Relaxed structures from a DFT study of a Si dangling bond (backed by three O) near the interface of SiO2 on Si(001) (model 2)

They can include metastable forms and reference structures, such as a clean host or a free molecule. Learned potentials proposed many of the starting structures, and made any amorphous part.

A reaction's end (H6O84Si167), relaxed in r2SCAN:
257
Lattice="12.1738 0 0 0 12.1738 0 0.0833 -0.0539 29.9199" pbc="T T T"
H 12.126 8.18 0.053
Si 9.066 6.946 0.202
Si 7.028 10.747 0.536
Si 4.111 5.252 0.667
O 7.853 7.936 0.657
Si 0.942 0.407 0.804
O 8.601 5.578 0.933
H 3.53 1.232 1.127
Si 10.058 3.01 1.09
O 3.883 6.806 1.058
Si 11.164 7.755 1.085
O 2.05 11.422 1.14
Si 4.916 1.76 1.22
Si 0.022 4.096 1.212
Si 10.914 11.646 1.253
Si 7.32 8.843 1.937
O 2.992 9.102 1.886
Si 6.151 0.053 2.212
Si 8.736 4.592 2.235
Si 1.137 2.335 2.289
Si 4.742 3.761 2.369
Si 3.548 7.652 2.415
Si 9.925 1.15 2.48
Si 12.057 6.068 2.458
Si 10.998 9.656 2.46
Si 2.517 10.566 2.453
Si 6.741 4.273 3.537
Si 5.594 8.002 3.509
Si 7.934 0.66 3.635
Si 9.037 9.189 3.617
Si 4.357 11.498 3.615
Si 2.96 3.006 3.676
Si 1.8 6.676 3.7
Si 10.279 5.459 3.82
Si 0.639 10.223 3.825
Si 11.653 1.813 3.871
Si 6.134 6.127 4.899
Si 3.681 1.166 4.975
Si 7.313 2.477 4.991
Si 2.395 4.839 5.049
Si 9.644 7.351 5.044
Si 4.943 9.716 5.018
Si 8.497 10.993 5.017
Si 0.053 12.108 5.128
Si 10.978 3.656 5.157
Si 1.227 8.43 5.166
Si 4.294 5.481 6.31
Si 1.899 0.565 6.419
Si 5.491 1.831 6.351
Si 9.118 3.035 6.426
Si 7.862 6.704 6.406
Si 11.507 7.889 6.433
Si 3.107 9.095 6.404
Si 6.71 10.361 6.406
Si 10.34 11.541 6.404
Si 0.622 4.272 6.487
Si 6.101 0.013 7.741
Si 4.887 3.661 7.719
Si 3.684 7.273 7.748
Si 9.745 1.194 7.764
Si 1.256 2.401 7.774
Si 8.507 4.874 7.767
Si 12.148 6.091 7.82
Si 7.284 8.532 7.77
Si 10.943 9.729 7.783
Si 2.489 10.922 7.776
Si 7.926 0.586 9.114
Si 11.591 1.78 9.122
Si 3.074 3.041 9.12
Si 6.693 4.252 9.129
Si 1.838 6.717 9.126
Si 5.47 7.918 9.136
Si 9.114 9.121 9.128
Si 0.627 10.335 9.117
Si 4.298 11.573 9.124
Si 10.325 5.463 9.159
Si 3.675 1.206 10.496
Si 7.295 2.392 10.47
Si 10.952 3.601 10.469
Si 2.449 4.878 10.464
Si 6.105 6.102 10.482
Si 9.731 7.319 10.496
Si 1.232 8.539 10.512
Si 4.876 9.758 10.496
Si 8.533 10.947 10.494
Si 0.029 12.135 10.515
Si 9.124 2.963 11.819
Si 0.609 4.251 11.795
Si 4.281 5.489 11.826
Si 6.703 10.37 11.847
Si 1.868 0.567 11.88
Si 5.491 1.795 11.872
Si 7.915 6.732 11.861
Si 11.549 7.943 11.858
Si 3.051 9.19 11.874
Si 10.369 11.505 11.875
Si 1.259 2.441 13.146
Si 8.506 4.826 13.1
Si 12.129 6.075 13.132
Si 9.72 1.138 13.214
Si 4.909 3.66 13.182
Si 3.696 7.343 13.155
Si 7.358 8.606 13.229
Si 10.984 9.725 13.331
Si 6.041 12.128 13.268
Si 2.437 10.948 13.359
Si 1.806 6.739 14.384
Si 11.607 1.794 14.454
Si 3.092 3.037 14.51
Si 6.745 4.267 14.537
Si 10.279 5.432 14.468
Si 5.528 7.971 14.529
Si 7.877 0.52 14.6
Si 9.141 9.17 14.718
Si 0.602 10.351 14.774
Si 4.277 11.505 14.761
Si 2.545 4.981 15.696
Si 10.98 3.604 15.773
Si 6.36 6.205 15.822
Si 7.408 2.441 15.858
Si 9.409 7.114 15.88
Si 12.148 0.145 16.027
Si 3.679 1.284 15.978
Si 1.162 8.35 15.976
Si 4.87 9.582 16.143
Si 8.505 11.001 16.169
O 7.873 6.658 16.446
Si 0.614 4.48 16.958
Si 4.227 6.035 17.029
Si 11.493 7.286 17.138
Si 5.581 1.992 17.216
Si 9.36 2.619 17.182
Si 10.106 0.292 17.272
Si 1.798 0.905 17.346
Si 3.211 8.221 17.297
O 12.132 5.853 17.608
Si 6.772 9.979 17.575
O 5.335 3.346 18.084
H 2.156 11.948 18.24
O 6.024 0.864 18.307
Si 1.466 2.989 18.513
O 11.341 8.084 18.538
O 9.142 3.428 18.615
Si 4.272 4.405 18.696
O 2.985 8.511 18.905
O 2.902 3.593 19.025
Si 5.965 11.617 19.038
O 9.884 10.162 19.162
O 8.837 7.837 19.427
Si 7.29 8.393 19.367
Si 10.441 11.664 19.438
O 6.244 7.142 19.51
Si 10.24 8.649 19.553
O 4.46 11.345 19.596
O 0.502 2.893 19.81
O 12.028 11.677 19.869
O 4.865 4.946 20.099
Si 8.892 3.208 20.21
O 7.94 1.939 20.427
Si 2.911 8.306 20.51
O 6.848 11.744 20.491
H 7.087 9.209 20.59
O 9.592 0.038 20.684
Si 5.374 6.369 20.663
O 2.295 0.045 20.831
O 10.316 2.92 20.929
O 1.421 7.868 20.949
O 8.224 4.495 20.954
O 4.066 7.274 21.013
O 10.965 8.669 20.987
Si 3.589 11.256 20.96
Si 11.886 2.747 21.203
O 3.181 9.729 21.22
H 6.264 11.526 21.244
Si 0.706 12.098 21.191
Si 8.244 0.646 21.456
Si 12.173 7.889 21.731
O 0.119 1.298 21.797
O 11.672 6.357 21.806
O 6.308 5.998 21.939
O 4.591 11.671 22.177
O 0.135 3.842 22.296
Si 7.339 4.781 22.293
O 0.642 10.954 22.302
O 6.583 3.412 22.744
Si 11.996 5.273 22.948
O 0.105 8.605 23.19
O 8.25 5.224 23.564
Si 12.209 10.183 23.567
Si 4.605 -0.018 23.738
O 4.961 1.546 23.701
O 1.138 5.796 23.706
O 10.703 10.732 23.789
O 10.814 5.272 24.03
Si 6.1 2.621 24.075
O 3.139 11.87 24.359
Si 9.412 4.771 24.605
O 5.707 11.368 24.594
O 9.517 3.156 24.705
O 8.199 10.598 24.767
O 7.285 1.852 24.876
O 6.301 8.857 24.948
O 0.96 10.469 24.873
O 3.223 5.244 25.005
O 5.617 6.324 24.959
Si 9.709 11.085 25.016
O 5.431 3.714 25.052
O 9.637 0.52 25.239
Si 1.638 5.414 25.179
Si 6.72 10.368 25.339
Si 8.808 1.901 25.433
Si 4.726 5.08 25.488
Si 2.387 10.964 25.469
O 0.966 3.986 25.601
Si 6.039 7.58 25.883
O 3.318 9.704 25.875
O 9.186 5.442 26.065
O 1.262 6.629 26.186
O 10.299 10.177 26.22
O 2.917 2.465 26.509
O 7.372 7.241 26.731
O 0.453 1.562 26.812
Si 1.383 2.914 26.75
O 2.158 11.771 26.848
O 4.841 7.887 26.927
O 8.779 2.235 27.016
O 6.654 10.533 26.968
H 3.627 2.618 27.142
O 4.715 5.136 27.107
Si 8.269 6.011 27.271
Si 3.725 8.987 27.28
O 12.008 8.501 27.492
Si 1.081 7.431 27.581
Si 11.125 9.877 27.561
Si 0.91 0.231 27.652
O 7.294 4.8 27.752
O 12.017 11.207 27.832
O 2.414 8.297 27.923
O 5.421 2.902 28.075
O 1.174 3.688 28.139
Si 5.759 4.495 28.143
O 5.493 0.283 28.267
O 4.413 10.041 28.316
Si 5.826 10.857 28.352
O 9.289 0.154 28.492
Si 8.876 1.722 28.527
O 9.147 6.574 28.517
O 0.913 6.274 28.722
O 10.008 9.79 28.759
Si 5.86 1.665 29.039
O 1.288 0.731 29.152
O 7.454 1.811 29.287
Si 1.312 4.787 29.293
O 9.87 2.651 29.4
O 5.486 5.119 29.601
Si 9.394 11.096 29.58
O 2.876 4.734 29.766

A reaction's end (H6O84Si167), relaxed in r2SCAN:
257
Lattice="12.1738 0 0 0 12.1738 0 0.0833 -0.0539 29.9199" pbc="T T T"
H 12.116 8.178 0.05
Si 9.063 6.943 0.204
Si 7.028 10.744 0.535
Si 4.104 5.246 0.663
O 7.849 7.93 0.659
Si 0.934 0.406 0.812
O 8.6 5.571 0.929
H 3.53 1.228 1.112
Si 10.06 3.007 1.096
O 3.865 6.797 1.057
Si 11.16 7.751 1.086
O 2.044 11.42 1.139
Si 4.915 1.756 1.212
Si 0.022 4.095 1.218
Si 10.907 11.637 1.245
Si 7.315 8.839 1.936
O 2.985 9.098 1.883
Si 6.148 0.05 2.209
Si 8.731 4.589 2.234
Si 1.133 2.331 2.295
Si 4.736 3.755 2.364
Si 3.539 7.648 2.413
Si 9.92 1.142 2.476
Si 12.053 6.066 2.461
Si 10.991 9.652 2.459
Si 2.512 10.563 2.451
Si 6.735 4.27 3.534
Si 5.586 7.998 3.505
Si 7.929 0.658 3.634
Si 9.03 9.185 3.617
Si 4.352 11.495 3.612
Si 2.957 3.002 3.677
Si 1.794 6.674 3.702
Si 10.272 5.457 3.821
Si 0.634 10.22 3.824
Si 11.645 1.807 3.871
Si 6.127 6.124 4.896
Si 3.677 1.161 4.975
Si 7.307 2.474 4.989
Si 2.39 4.835 5.049
Si 9.637 7.348 5.044
Si 4.937 9.712 5.015
Si 8.49 10.99 5.016
Si 0.047 12.103 5.128
Si 10.97 3.651 5.155
Si 1.219 8.428 5.166
Si 4.288 5.477 6.31
Si 1.894 0.56 6.418
Si 5.486 1.827 6.351
Si 9.11 3.031 6.426
Si 7.853 6.701 6.405
Si 11.499 7.885 6.433
Si 3.1 9.091 6.404
Si 6.702 10.357 6.405
Si 10.333 11.536 6.403
Si 0.615 4.266 6.485
Si 6.095 0.009 7.741
Si 4.881 3.657 7.719
Si 3.677 7.269 7.748
Si 9.737 1.19 7.762
Si 1.25 2.395 7.772
Si 8.498 4.871 7.766
Si 12.14 6.086 7.817
Si 7.277 8.528 7.77
Si 10.936 9.726 7.782
Si 2.482 10.917 7.776
Si 7.92 0.582 9.114
Si 11.583 1.775 9.12
Si 3.067 3.034 9.119
Si 6.687 4.248 9.129
Si 1.83 6.71 9.124
Si 5.462 7.916 9.136
Si 9.107 9.117 9.126
Si 0.62 10.33 9.115
Si 4.291 11.569 9.124
Si 10.317 5.459 9.156
Si 3.668 1.2 10.498
Si 7.289 2.387 10.47
Si 10.942 3.596 10.466
Si 2.439 4.869 10.461
Si 6.098 6.099 10.48
Si 9.725 7.315 10.493
Si 1.224 8.533 10.508
Si 4.869 9.755 10.498
Si 8.526 10.943 10.494
Si 12.194 12.13 10.513
Si 9.118 2.958 11.819
Si 0.597 4.244 11.794
Si 4.271 5.481 11.819
Si 6.698 10.366 11.849
Si 1.858 0.56 11.879
Si 5.486 1.788 11.872
Si 7.91 6.731 11.858
Si 11.544 7.938 11.856
Si 3.039 9.185 11.873
Si 10.363 11.499 11.874
Si 1.242 2.432 13.146
Si 8.499 4.824 13.096
Si 12.123 6.069 13.132
Si 3.686 7.333 13.146
Si 9.712 1.13 13.215
Si 4.902 3.656 13.176
Si 7.353 8.601 13.23
Si 10.98 9.719 13.33
Si 6.037 12.124 13.272
Si 2.425 10.942 13.36
Si 1.799 6.737 14.384
Si 11.594 1.782 14.464
Si 3.078 3.037 14.496
Si 6.739 4.265 14.53
Si 10.272 5.428 14.466
Si 5.515 7.959 14.516
Si 7.875 0.516 14.608
Si 9.14 9.166 14.718
Si 0.591 10.345 14.783
Si 4.267 11.497 14.755
Si 2.542 4.978 15.691
Si 10.972 3.599 15.773
Si 6.352 6.2 15.817
Si 7.399 2.444 15.856
Si 9.402 7.109 15.879
Si 3.665 1.285 15.954
Si 1.155 8.344 15.983
Si 12.134 0.138 16.052
Si 4.859 9.566 16.124
Si 8.487 10.984 16.177
O 7.868 6.647 16.439
Si 0.612 4.472 16.95
Si 4.222 6.03 17.029
Si 11.486 7.275 17.142
Si 5.561 1.983 17.194
Si 9.348 2.632 17.191
Si 10.07 0.304 17.294
Si 1.803 0.9 17.345
Si 3.21 8.218 17.299
Si 6.749 9.952 17.548
O 12.127 5.84 17.606
O 5.324 3.334 18.071
O 5.988 0.833 18.241
H 2.182 11.947 18.235
Si 1.468 2.986 18.504
O 9.167 3.425 18.635
O 11.335 8.057 18.553
Si 4.272 4.396 18.692
O 2.994 8.515 18.907
O 2.897 3.593 19.025
Si 6.053 11.604 19.03
O 9.937 10.17 19.168
Si 7.269 8.392 19.358
Si 10.51 11.653 19.438
O 6.258 7.106 19.488
O 8.831 7.864 19.452
Si 10.247 8.643 19.566
O 4.556 11.342 19.625
O 0.5 2.9 19.802
O 12.087 11.689 19.872
O 4.871 4.925 20.097
Si 8.907 3.156 20.223
O 7.112 11.694 20.241
O 7.945 1.888 20.362
Si 2.946 8.32 20.516
Si 5.387 6.35 20.649
H 7.024 9.197 20.575
O 2.374 0.035 20.811
O 10.324 2.82 20.935
O 9.704 12.135 20.855
O 8.259 4.441 20.984
O 4.082 7.259 21.002
O 1.447 7.905 20.969
O 10.981 8.688 20.997
Si 3.692 11.256 20.978
Si 11.902 2.735 21.2
O 3.244 9.731 21.227
Si 0.806 12.106 21.179
Si 7.8 0.55 21.357
Si 12.197 7.91 21.739
H 10.123 11.866 21.69
O 0.183 1.293 21.791
O 11.699 6.377 21.806
O 6.33 5.978 21.92
O 4.588 11.702 22.235
O 0.111 3.848 22.288
Si 7.35 4.762 22.297
O 0.669 10.96 22.285
O 6.585 3.397 22.745
Si 12.002 5.284 22.946
O 0.106 8.629 23.202
O 8.247 5.216 23.575
Si 12.227 10.21 23.562
O 1.149 5.786 23.707
O 10.708 10.795 23.73
Si 4.615 0.001 23.774
O 4.952 1.571 23.768
O 10.814 5.3 24.022
Si 6.115 2.627 24.094
O 3.145 11.897 24.404
Si 9.422 4.781 24.607
O 9.549 3.166 24.705
O 5.709 11.398 24.657
O 8.218 10.621 24.773
O 7.316 1.859 24.875
O 5.61 6.353 24.949
O 6.326 8.877 24.95
O 0.95 10.512 24.877
O 3.237 5.221 25
Si 9.73 11.104 25.002
O 5.487 3.744 25.072
O 9.667 0.539 25.226
Si 1.654 5.403 25.179
Si 8.834 1.917 25.436
Si 6.737 10.386 25.353
Si 4.744 5.096 25.488
Si 2.388 10.978 25.487
O 0.976 3.978 25.599
Si 6.049 7.598 25.878
O 3.295 9.695 25.875
O 9.196 5.445 26.07
O 1.285 6.62 26.189
O 10.361 10.178 26.167
O 2.917 2.458 26.543
O 7.379 7.24 26.724
O 0.456 1.556 26.809
Si 1.383 2.912 26.758
O 4.855 7.906 26.925
O 2.159 11.759 26.881
O 8.806 2.246 27.017
O 6.691 10.524 26.987
O 4.725 5.158 27.107
H 3.632 2.645 27.163
Si 8.274 6.014 27.272
Si 3.728 8.993 27.28
O 12.024 8.503 27.484
Si 11.138 9.877 27.544
Si 1.095 7.428 27.582
Si 0.908 0.234 27.665
O 7.299 4.803 27.757
O 12.01 11.212 27.843
O 2.428 8.29 27.933
O 5.418 2.913 28.072
O 1.146 3.691 28.138
Si 5.762 4.505 28.144
O 5.513 0.289 28.256
O 4.417 10.057 28.304
Si 5.837 10.861 28.352
O 9.281 0.157 28.486
Si 8.883 1.728 28.528
O 9.15 6.578 28.518
O 0.914 6.275 28.725
O 9.994 9.792 28.715
Si 5.865 1.672 29.031
O 1.275 0.744 29.162
O 7.458 1.832 29.279
Si 1.307 4.785 29.294
O 9.882 2.647 29.405
O 5.485 5.123 29.603
Si 9.391 11.089 29.562
O 2.876 4.722 29.752

A reaction's end (H6O84Si167), relaxed in r2SCAN:
257
Lattice="12.1738 0 0 0 12.1738 0 0.0833 -0.0539 29.9199" pbc="T T T"
H 12.125 8.181 0.055
Si 9.069 6.952 0.206
Si 7.026 10.748 0.537
Si 4.108 5.249 0.667
O 7.851 7.935 0.659
Si 0.933 0.408 0.816
O 8.605 5.577 0.926
H 3.525 1.233 1.113
Si 10.06 3.009 1.089
O 3.865 6.801 1.056
Si 11.164 7.757 1.089
O 2.043 11.423 1.141
Si 4.91 1.761 1.216
Si 0.024 4.097 1.216
Si 10.908 11.644 1.257
Si 7.315 8.843 1.937
O 2.985 9.1 1.884
Si 6.145 0.054 2.21
Si 8.734 4.592 2.229
Si 1.132 2.335 2.296
Si 4.736 3.759 2.369
Si 3.54 7.651 2.413
Si 9.919 1.15 2.479
Si 12.054 6.068 2.46
Si 10.993 9.655 2.464
Si 2.512 10.565 2.453
Si 6.738 4.273 3.532
Si 5.587 8 3.505
Si 7.928 0.661 3.633
Si 9.031 9.188 3.618
Si 4.352 11.497 3.613
Si 2.956 3.004 3.679
Si 1.795 6.675 3.702
Si 10.273 5.458 3.819
Si 0.635 10.222 3.827
Si 11.646 1.812 3.873
Si 6.128 6.125 4.895
Si 3.677 1.163 4.975
Si 7.307 2.477 4.989
Si 2.39 4.837 5.05
Si 9.638 7.349 5.043
Si 4.938 9.714 5.015
Si 8.49 10.993 5.016
Si 0.047 12.106 5.128
Si 10.971 3.655 5.157
Si 1.221 8.429 5.167
Si 5.486 1.828 6.349
Si 4.29 5.478 6.308
Si 1.894 0.562 6.418
Si 9.111 3.032 6.425
Si 7.855 6.702 6.403
Si 11.5 7.886 6.432
Si 3.102 9.092 6.403
Si 6.703 10.358 6.404
Si 10.334 11.538 6.402
Si 0.616 4.269 6.485
Si 6.095 0.01 7.739
Si 4.881 3.658 7.716
Si 3.679 7.27 7.746
Si 9.738 1.192 7.762
Si 1.25 2.397 7.771
Si 8.5 4.871 7.765
Si 12.141 6.087 7.817
Si 7.279 8.529 7.768
Si 10.936 9.726 7.781
Si 2.483 10.918 7.774
Si 7.92 0.582 9.112
Si 11.584 1.776 9.118
Si 3.067 3.036 9.116
Si 6.687 4.247 9.126
Si 1.832 6.712 9.122
Si 5.464 7.915 9.133
Si 9.108 9.117 9.125
Si 0.621 10.33 9.114
Si 4.292 11.57 9.122
Si 10.318 5.459 9.155
Si 3.668 1.201 10.494
Si 7.289 2.387 10.467
Si 10.944 3.596 10.465
Si 2.441 4.872 10.458
Si 6.099 6.097 10.477
Si 9.726 7.314 10.492
Si 1.225 8.533 10.507
Si 4.87 9.754 10.492
Si 8.526 10.943 10.492
Si 12.195 12.131 10.511
Si 9.117 2.957 11.816
Si 0.601 4.246 11.79
Si 4.273 5.48 11.818
Si 6.696 10.365 11.845
Si 1.859 0.563 11.876
Si 5.485 1.789 11.869
Si 7.911 6.727 11.854
Si 11.544 7.936 11.855
Si 3.044 9.183 11.867
Si 10.363 11.5 11.872
Si 1.248 2.437 13.142
Si 8.5 4.821 13.095
Si 12.123 6.067 13.132
Si 3.687 7.333 13.143
Si 9.711 1.132 13.213
Si 4.902 3.655 13.177
Si 7.351 8.597 13.223
Si 10.979 9.718 13.325
Si 6.034 12.123 13.266
Si 2.43 10.941 13.351
Si 1.801 6.734 14.381
Si 11.598 1.791 14.453
Si 3.081 3.034 14.502
Si 6.74 4.263 14.53
Si 10.271 5.423 14.467
Si 5.517 7.955 14.514
Si 7.87 0.513 14.601
Si 9.136 9.161 14.709
Si 0.598 10.342 14.768
Si 4.267 11.497 14.752
Si 2.541 4.977 15.693
Si 10.97 3.596 15.78
Si 6.352 6.197 15.818
Si 7.399 2.44 15.854
Si 9.402 7.107 15.875
Si 12.148 0.14 16.02
Si 3.666 1.279 15.964
Si 1.157 8.344 15.975
Si 4.858 9.565 16.119
Si 8.488 10.98 16.162
O 7.867 6.648 16.438
Si 0.609 4.478 16.952
Si 4.221 6.026 17.033
Si 11.486 7.282 17.134
Si 5.565 1.982 17.2
Si 9.35 2.6 17.189
Si 10.1 0.272 17.255
Si 1.794 0.902 17.346
Si 3.209 8.218 17.293
Si 6.747 9.95 17.547
O 12.123 5.848 17.605
O 5.311 3.323 18.088
H 2.16 11.944 18.234
O 6.027 0.841 18.253
Si 1.454 2.989 18.511
O 11.336 8.082 18.534
O 9.133 3.372 18.647
Si 4.262 4.393 18.703
O 2.999 8.527 18.899
O 2.883 3.597 19.039
Si 6.02 11.6 19.022
O 9.893 10.159 19.184
O 8.834 7.835 19.427
Si 7.279 8.381 19.352
Si 10.481 11.65 19.413
O 6.252 7.11 19.494
Si 10.239 8.639 19.558
O 4.526 11.368 19.619
O 0.465 2.909 19.794
O 12.053 11.669 19.867
O 4.867 4.928 20.104
Si 8.898 3.208 20.246
O 7.058 11.693 20.27
O 7.884 1.98 20.502
Si 2.938 8.329 20.507
H 7.057 9.193 20.57
O 9.64 0.068 20.669
Si 5.376 6.358 20.654
O 2.324 0.028 20.802
O 1.44 7.909 20.949
Si 8.11 0.47 21.034
O 10.306 2.881 20.967
O 8.241 4.502 20.974
O 4.07 7.265 20.998
O 10.969 8.656 20.99
Si 3.652 11.273 20.972
Si 11.89 2.738 21.207
O 3.242 9.738 21.221
Si 0.749 12.091 21.181
Si 12.195 7.899 21.729
O 0.157 1.294 21.783
O 11.716 6.359 21.799
O 6.309 5.998 21.937
O 4.554 11.732 22.224
O 0.131 3.837 22.297
Si 7.342 4.791 22.306
O 0.662 10.957 22.302
H 7.921 0.359 22.482
O 6.589 3.418 22.752
Si 12.016 5.276 22.947
O 0.114 8.612 23.192
O 8.254 5.228 23.578
Si 12.224 10.191 23.569
O 1.159 5.783 23.712
Si 4.595 0.015 23.767
O 4.962 1.581 23.756
O 10.714 10.74 23.789
O 10.822 5.293 24.019
Si 6.115 2.642 24.096
O 3.138 11.915 24.419
Si 9.429 4.787 24.611
O 5.707 11.4 24.62
O 9.547 3.172 24.721
O 7.331 1.845 24.828
O 8.205 10.642 24.764
O 6.321 8.881 24.949
O 0.965 10.481 24.881
O 3.242 5.215 25.013
O 5.613 6.353 24.957
Si 9.726 11.093 25.021
O 5.498 3.744 25.093
O 9.669 0.536 25.228
Si 1.658 5.401 25.185
Si 6.725 10.394 25.343
Si 8.836 1.912 25.438
Si 4.748 5.098 25.502
Si 2.388 10.974 25.491
O 0.978 3.975 25.603
Si 6.051 7.603 25.882
O 3.32 9.708 25.878
O 9.204 5.456 26.072
O 1.284 6.619 26.192
O 10.302 10.176 26.222
O 2.92 2.454 26.545
O 7.386 7.251 26.723
O 0.456 1.554 26.814
Si 1.384 2.908 26.761
O 4.86 7.907 26.932
O 2.152 11.751 26.887
O 8.772 2.231 27.019
O 6.672 10.541 26.975
O 4.73 5.164 27.119
H 3.63 2.643 27.168
Si 8.281 6.026 27.273
Si 3.733 8.998 27.283
O 12.018 8.501 27.49
Si 1.093 7.431 27.583
Si 11.126 9.872 27.567
Si 0.902 0.229 27.669
O 7.307 4.816 27.76
O 12.003 11.209 27.846
O 2.426 8.298 27.926
O 5.434 2.918 28.077
O 1.152 3.69 28.141
Si 5.772 4.511 28.153
O 5.504 0.295 28.262
O 4.418 10.056 28.316
Si 5.834 10.868 28.353
O 9.283 0.15 28.491
Si 8.877 1.72 28.532
O 9.158 6.591 28.518
O 0.92 6.277 28.727
O 10.004 9.783 28.759
Si 5.864 1.675 29.039
O 1.271 0.742 29.165
O 7.458 1.82 29.296
Si 1.313 4.787 29.295
O 9.879 2.646 29.397
O 5.494 5.126 29.612
Si 9.392 11.092 29.581
O 2.883 4.722 29.75
